Relaxed structures: P-3m1 TiSe2(0001) on I-42d AgGaSe2(101)

11 cells of TiSe2(0001) on 3 of AgGaSe2(101), with [1-100] along [010]; the film is strained by −2.6% and −4.0% in the plane and +2.3% along its normal. The learned potential PET-MAD placed the film on the substrate, for up to three pairs of terminations. DFT then relaxed up to 6 Å on each side of the interface, with the rest of the substrate held and the rest of the film rigid, and the same atoms of each slab alone.

The interface (30 Ag, 30 Ga, 104 Se and 22 Ti atoms), relaxed in r2SCAN+rVV10:
186
Lattice="5.9815 0 0 -2.9908 18.7225 0 0 0 50.4" pbc="T T F"
Se 4.583 3.966 6.782
Se 1.592 10.207 6.782
Se -1.399 16.448 6.782
Se 1.618 1.597 7.602
Se 4.609 7.838 7.602
Se 1.618 14.079 7.602
Ga -0.353 5.726 7.872
Ga 2.638 11.967 7.872
Ga -0.353 18.207 7.872
Ga 2.992 3.384 8.457
Ga 0.001 9.625 8.457
Ga 2.992 15.865 8.457
Se 1.634 5.357 9.086
Se -1.356 11.598 9.086
Se 1.634 17.838 9.086
Ag 0.161 1.218 9.758
Ag 3.151 7.459 9.758
Ag 0.161 13.699 9.758
Se 4.273 2.935 10.477
Se 1.282 9.176 10.477
Se -1.709 15.416 10.477
Ag 0 4.845 11.097
Ag 2.991 11.086 11.097
Ag 0 17.327 11.097
Se 1.495 0.619 11.952
Se 4.486 6.859 11.952
Se 1.495 13.1 11.952
Ga 2.991 2.449 12.447
Ga 0 8.69 12.447
Ga 2.991 14.931 12.447
Se 1.679 4.367 13.103
Se -1.311 10.608 13.103
Se 1.679 16.849 13.103
Ga 0 0.045 13.759
Ga 2.991 6.286 13.759
Ga 0 12.527 13.759
Se 4.486 1.875 14.254
Se 1.495 8.116 14.254
Se -1.495 14.357 14.254
Ag 0 3.882 15.072
Ag 2.991 10.123 15.072
Ag 0 16.364 15.072
Se 4.302 5.801 15.728
Se 1.311 12.041 15.728
Se -1.679 18.282 15.728
Ag 2.991 1.478 16.384
Ag 0 7.719 16.384
Ag 2.991 13.96 16.384
Se 1.495 3.485 17.202
Se -1.495 9.726 17.202
Se 1.495 15.967 17.202
Ga 2.991 5.315 17.697
Ga 0 11.556 17.697
Ga 2.991 17.797 17.697
Se 4.67 0.993 18.353
Se 1.679 7.234 18.353
Se -1.311 13.475 18.353
Ga 0 2.912 19.009
Ga 2.991 9.152 19.009
Ga 0 15.393 19.009
Se 4.486 4.742 19.504
Se 1.495 10.983 19.504
Se -1.495 17.224 19.504
Ag 2.991 0.508 20.322
Ag 0 6.749 20.322
Ag 2.991 12.989 20.322
Se 1.311 2.426 20.978
Se 4.302 8.667 20.978
Se 1.311 14.908 20.978
Ag 2.991 4.345 21.634
Ag 0 10.586 21.634
Ag 2.991 16.826 21.634
Se 4.486 0.111 22.452
Se 1.495 6.352 22.452
Se -1.495 12.592 22.452
Ga 0 1.941 22.947
Ga 2.991 8.182 22.947
Ga 0 14.423 22.947
Se 4.67 3.86 23.603
Se 1.679 10.1 23.603
Se -1.311 16.341 23.603
Ga 0 5.778 24.259
Ga 2.991 12.019 24.259
Ga 0 18.26 24.259
Se 1.495 1.368 24.754
Se 4.486 7.608 24.754
Se 1.495 13.849 24.754
Ag 2.991 3.374 25.572
Ag 0 9.615 25.572
Ag 2.991 15.856 25.572
Se 1.311 5.293 26.228
Se -1.679 11.534 26.228
Se 1.311 17.774 26.228
Ag -0.006 0.959 26.884
Ag 2.952 7.23 26.871
Ag -0.058 13.479 26.855
Se 4.519 3.008 27.68
Se 1.504 9.262 27.697
Se -1.475 15.522 27.684
Ga 0.03 4.812 28.224
Ga 3.023 11.045 28.221
Ga 0.033 17.308 28.23
Se 1.738 13.027 28.721
Se 1.715 0.532 28.817
Se 4.719 6.78 28.768
Ga 3.059 2.45 29.512
Ga 0.063 8.67 29.541
Ga 3.068 14.905 29.51
Se 1.614 4.365 30.004
Se -1.409 10.569 30.022
Se 1.58 16.785 30.031
Ag 2.81 6.808 30.436
Ag -0.17 12.956 30.375
Ag 5.737 0.46 30.461
Ag 0.012 3.195 31.549
Se 3.9 1.821 31.607
Se 0.945 8.036 31.621
Se -2.051 14.174 31.564
Ag -0.041 15.688 31.645
Ag 2.864 9.669 31.681
Se -0.2 2.413 34.431
Se 2.771 4.097 34.404
Se -0.225 5.8 34.397
Se 2.775 7.496 34.421
Se -0.244 9.21 34.427
Se 2.748 10.889 34.361
Se -0.25 12.616 34.389
Se -0.229 16.021 34.415
Se 2.755 17.725 34.407
Se 2.755 0.689 34.452
Se 2.733 14.327 34.461
Ti 4.742 0.698 35.998
Ti 1.772 2.409 36.003
Ti 4.754 4.113 35.987
Ti 1.759 5.803 35.977
Ti 4.743 7.507 35.987
Ti 1.731 9.209 35.986
Ti -1.262 10.91 35.969
Ti 1.715 12.622 35.965
Ti -1.272 14.311 35.994
Ti 1.737 16.024 36.006
Ti -1.257 17.733 36.003
Se 0.757 7.501 37.545
Se 3.732 9.212 37.543
Se 0.741 10.91 37.535
Se 3.721 12.597 37.535
Se 0.751 0.704 37.565
Se 3.761 2.411 37.557
Se 0.761 4.111 37.557
Se 3.748 5.807 37.553
Se 0.732 14.304 37.551
Se -2.24 16.015 37.56
Se 0.748 17.723 37.565
Se 2.703 0.693 40.671
Se -0.288 2.395 40.671
Se 2.703 4.097 40.671
Se -0.288 5.799 40.671
Se 2.703 7.501 40.671
Se -0.288 9.203 40.671
Se 2.703 10.905 40.671
Se -0.288 12.607 40.671
Se 2.703 14.309 40.671
Se -0.288 16.011 40.671
Se 2.703 17.714 40.671
Ti 4.693 0.683 42.235
Ti 1.702 2.385 42.235
Ti 4.693 4.087 42.235
Ti 1.702 5.789 42.235
Ti 4.693 7.491 42.235
Ti 1.702 9.193 42.235
Ti -1.289 10.895 42.235
Ti 1.702 12.597 42.235
Ti -1.289 14.299 42.235
Ti 1.702 16.001 42.235
Ti -1.289 17.703 42.235
Se 0.695 0.692 43.798
Se 3.686 2.394 43.798
Se 0.695 4.096 43.798
Se 3.686 5.798 43.798
Se 0.695 7.5 43.798
Se 3.686 9.202 43.798
Se 0.695 10.904 43.798
Se 3.686 12.606 43.798
Se 0.695 14.309 43.798
Se -2.295 16.011 43.798
Se 0.695 17.713 43.798

The strained slab of P-3m1 TiSe2(0001) alone (44 Se and 22 Ti atoms), relaxed in r2SCAN+rVV10:
66
Lattice="5.9815 0 0 -2.9908 18.7225 0 0 0 22.4" pbc="T T F"
Se 2.766 0.699 6.471
Se -0.224 2.401 6.471
Se 2.766 4.103 6.471
Se -0.224 5.805 6.471
Se 2.766 7.507 6.471
Se -0.224 9.21 6.471
Se 2.766 10.912 6.471
Se -0.225 12.614 6.47
Se 2.767 14.316 6.471
Se -0.225 16.018 6.47
Se 2.766 17.72 6.471
Ti 4.755 0.706 8.044
Ti 1.764 2.408 8.044
Ti 4.755 4.11 8.044
Ti 1.764 5.812 8.044
Ti 4.754 7.514 8.044
Ti 1.764 9.216 8.044
Ti -1.227 10.918 8.044
Ti 1.763 12.62 8.044
Ti -1.228 14.322 8.044
Ti 1.763 16.024 8.044
Ti -1.227 17.726 8.044
Se 0.759 0.702 9.608
Se 3.749 2.403 9.608
Se 0.759 4.105 9.608
Se 3.749 5.808 9.608
Se 0.758 7.51 9.608
Se 3.749 9.211 9.608
Se 0.758 10.914 9.608
Se 3.749 12.616 9.608
Se 0.758 14.318 9.608
Se -2.232 16.02 9.608
Se 0.758 17.721 9.608
Se 2.748 0.704 12.678
Se -0.242 2.407 12.678
Se 2.748 4.109 12.678
Se -0.242 5.811 12.678
Se 2.748 7.513 12.678
Se -0.242 9.215 12.678
Se 2.749 10.917 12.678
Se -0.242 12.619 12.678
Se 2.749 14.321 12.678
Se -0.242 16.023 12.678
Se 2.748 17.725 12.678
Ti 4.738 0.694 14.242
Ti 1.748 2.396 14.242
Ti 4.738 4.098 14.242
Ti 1.748 5.8 14.242
Ti 4.738 7.502 14.242
Ti 1.748 9.204 14.242
Ti -1.243 10.906 14.242
Ti 1.748 12.608 14.242
Ti -1.243 14.31 14.242
Ti 1.748 16.012 14.242
Ti -1.243 17.714 14.242
Se 0.741 0.704 15.805
Se 3.732 2.406 15.805
Se 0.741 4.108 15.805
Se 3.732 5.81 15.805
Se 0.741 7.512 15.805
Se 3.732 9.214 15.805
Se 0.741 10.916 15.805
Se 3.732 12.618 15.805
Se 0.741 14.32 15.805
Se -2.25 16.022 15.805
Se 0.741 17.724 15.805

The interface (30 Ag, 30 Ga, 104 Se and 22 Ti atoms), relaxed in r2SCAN+rVV10:
186
Lattice="5.9815 0 0 -2.9908 18.7225 0 0 0 50.4" pbc="T T F"
Se 3.884 0.16 6.675
Se 0.893 6.401 6.675
Se 3.884 12.642 6.675
Ag 2.8 4.954 7.221
Ag -0.191 11.195 7.221
Ag 2.8 17.436 7.221
Ag 5.674 1.465 8.008
Ag 2.684 7.706 8.008
Ag -0.307 13.947 8.008
Se 4.622 3.883 8.501
Se 1.631 10.124 8.501
Se -1.359 16.365 8.501
Ga 0.081 5.856 8.836
Ga 3.072 12.096 8.836
Ga 0.081 18.337 8.836
Se 1.711 1.488 9.61
Se 4.702 7.729 9.61
Se 1.711 13.97 9.61
Ga 2.996 3.444 10.251
Ga 0.005 9.684 10.251
Ga 2.996 15.925 10.251
Se 1.492 5.259 10.735
Se -1.499 11.5 10.735
Se 1.492 17.741 10.735
Ag 0 1.016 11.556
Ag 2.991 7.256 11.556
Ag 0 13.497 11.556
Se 4.302 2.934 12.213
Se 1.311 9.175 12.213
Se -1.679 15.416 12.213
Ag 0 4.853 12.869
Ag 2.991 11.094 12.869
Ag 0 17.334 12.869
Se 1.495 0.619 13.687
Se 4.486 6.859 13.687
Se 1.495 13.1 13.687
Ga 2.991 2.449 14.181
Ga 0 8.69 14.181
Ga 2.991 14.931 14.181
Se 1.679 4.367 14.838
Se -1.311 10.608 14.838
Se 1.679 16.849 14.838
Ga 0 0.045 15.494
Ga 2.991 6.286 15.494
Ga 0 12.527 15.494
Se 4.486 1.875 15.988
Se 1.495 8.116 15.988
Se -1.495 14.357 15.988
Ag 0 3.882 16.806
Ag 2.991 10.123 16.806
Ag 0 16.364 16.806
Se 4.302 5.801 17.462
Se 1.311 12.041 17.462
Se -1.679 18.282 17.462
Ag 2.991 1.478 18.119
Ag 0 7.719 18.119
Ag 2.991 13.96 18.119
Se 1.495 3.485 18.936
Se -1.495 9.726 18.936
Se 1.495 15.967 18.936
Ga 2.991 5.315 19.431
Ga 0 11.556 19.431
Ga 2.991 17.797 19.431
Se 4.67 0.993 20.087
Se 1.679 7.234 20.087
Se -1.311 13.475 20.087
Ga 0 2.912 20.744
Ga 2.991 9.152 20.744
Ga 0 15.393 20.744
Se 4.486 4.742 21.238
Se 1.495 10.983 21.238
Se -1.495 17.224 21.238
Ag 2.991 0.508 22.056
Ag 0 6.749 22.056
Ag 2.991 12.989 22.056
Se 1.311 2.426 22.712
Se 4.302 8.667 22.712
Se 1.311 14.908 22.712
Ag 2.991 4.345 23.369
Ag 0 10.586 23.369
Ag 2.991 16.826 23.369
Se 4.486 0.111 24.186
Se 1.495 6.352 24.186
Se -1.495 12.592 24.186
Ga 0 1.941 24.681
Ga 2.991 8.182 24.681
Ga 0 14.423 24.681
Se 4.67 3.86 25.337
Se 1.679 10.1 25.337
Se -1.311 16.341 25.337
Ga 0 5.778 25.994
Ga 2.991 12.019 25.994
Ga 0 18.26 25.994
Se 1.495 1.368 26.488
Se 4.486 7.608 26.488
Se 1.495 13.849 26.488
Ag 3.022 3.374 27.38
Ag 0.049 9.603 27.394
Ag 3.03 15.852 27.386
Se -1.699 11.516 27.946
Se 1.28 5.278 27.957
Se 1.28 17.757 27.952
Ag 0.226 0.686 28.691
Ag 3.234 6.907 28.694
Ag 0.236 13.165 28.697
Se 4.659 2.79 29.353
Se 1.704 9.027 29.357
Se -1.32 15.268 29.366
Ga 3.007 11.037 29.95
Ga -0.012 17.272 29.945
Ga -0.004 4.785 29.954
Ga 2.668 2.424 30.548
Ga -0.289 8.662 30.547
Ga 2.672 14.92 30.571
Se 1.631 0.327 30.859
Se 4.643 6.573 30.866
Se 1.649 12.813 30.862
Se -1.291 10.5 31.537
Se 1.631 4.223 31.579
Se 1.657 16.761 31.554
Se 3.214 0.164 34.52
Se 0.218 1.878 34.509
Se 3.218 3.579 34.527
Se 0.199 5.298 34.533
Se 3.184 6.997 34.525
Se 0.193 8.697 34.532
Se 3.194 13.792 34.546
Se 3.17 10.397 34.578
Se 0.196 12.094 34.56
Se 0.206 15.478 34.561
Se 3.223 17.187 34.554
Ti 5.205 0.177 36.093
Ti 2.21 1.873 36.085
Ti 5.201 3.578 36.098
Ti 2.192 5.286 36.087
Ti -0.813 6.985 36.109
Ti 2.175 8.688 36.125
Ti -0.821 10.393 36.126
Ti 2.175 12.092 36.138
Ti -0.804 13.793 36.142
Ti 2.196 15.495 36.124
Ti -0.777 17.192 36.119
Se 1.202 0.188 37.667
Se 4.19 1.88 37.66
Se 1.201 3.578 37.656
Se 4.175 5.277 37.663
Se 1.179 6.975 37.673
Se 4.168 8.68 37.682
Se 1.168 10.384 37.694
Se -1.814 12.094 37.699
Se 1.187 13.801 37.7
Se -1.802 15.505 37.694
Se 1.203 17.212 37.679
Se 3.16 0.18 40.753
Se 0.169 1.882 40.753
Se 3.16 3.584 40.753
Se 0.169 5.286 40.753
Se 3.16 6.988 40.753
Se 0.169 8.69 40.753
Se 3.16 10.392 40.753
Se 0.169 12.094 40.753
Se 3.16 13.796 40.753
Se 0.169 15.498 40.753
Se 3.16 17.2 40.753
Ti 5.15 0.169 42.318
Ti 2.159 1.871 42.318
Ti 5.15 3.573 42.318
Ti 2.159 5.275 42.318
Ti -0.832 6.977 42.318
Ti 2.159 8.679 42.318
Ti -0.832 10.381 42.318
Ti 2.159 12.083 42.318
Ti -0.832 13.785 42.318
Ti 2.159 15.487 42.318
Ti -0.832 17.189 42.318
Se 1.153 0.179 43.88
Se 4.143 1.881 43.88
Se 1.153 3.583 43.88
Se 4.143 5.285 43.88
Se 1.153 6.987 43.88
Se 4.143 8.689 43.88
Se 1.153 10.391 43.88
Se -1.838 12.093 43.88
Se 1.153 13.795 43.88
Se -1.838 15.497 43.88
Se 1.153 17.199 43.88
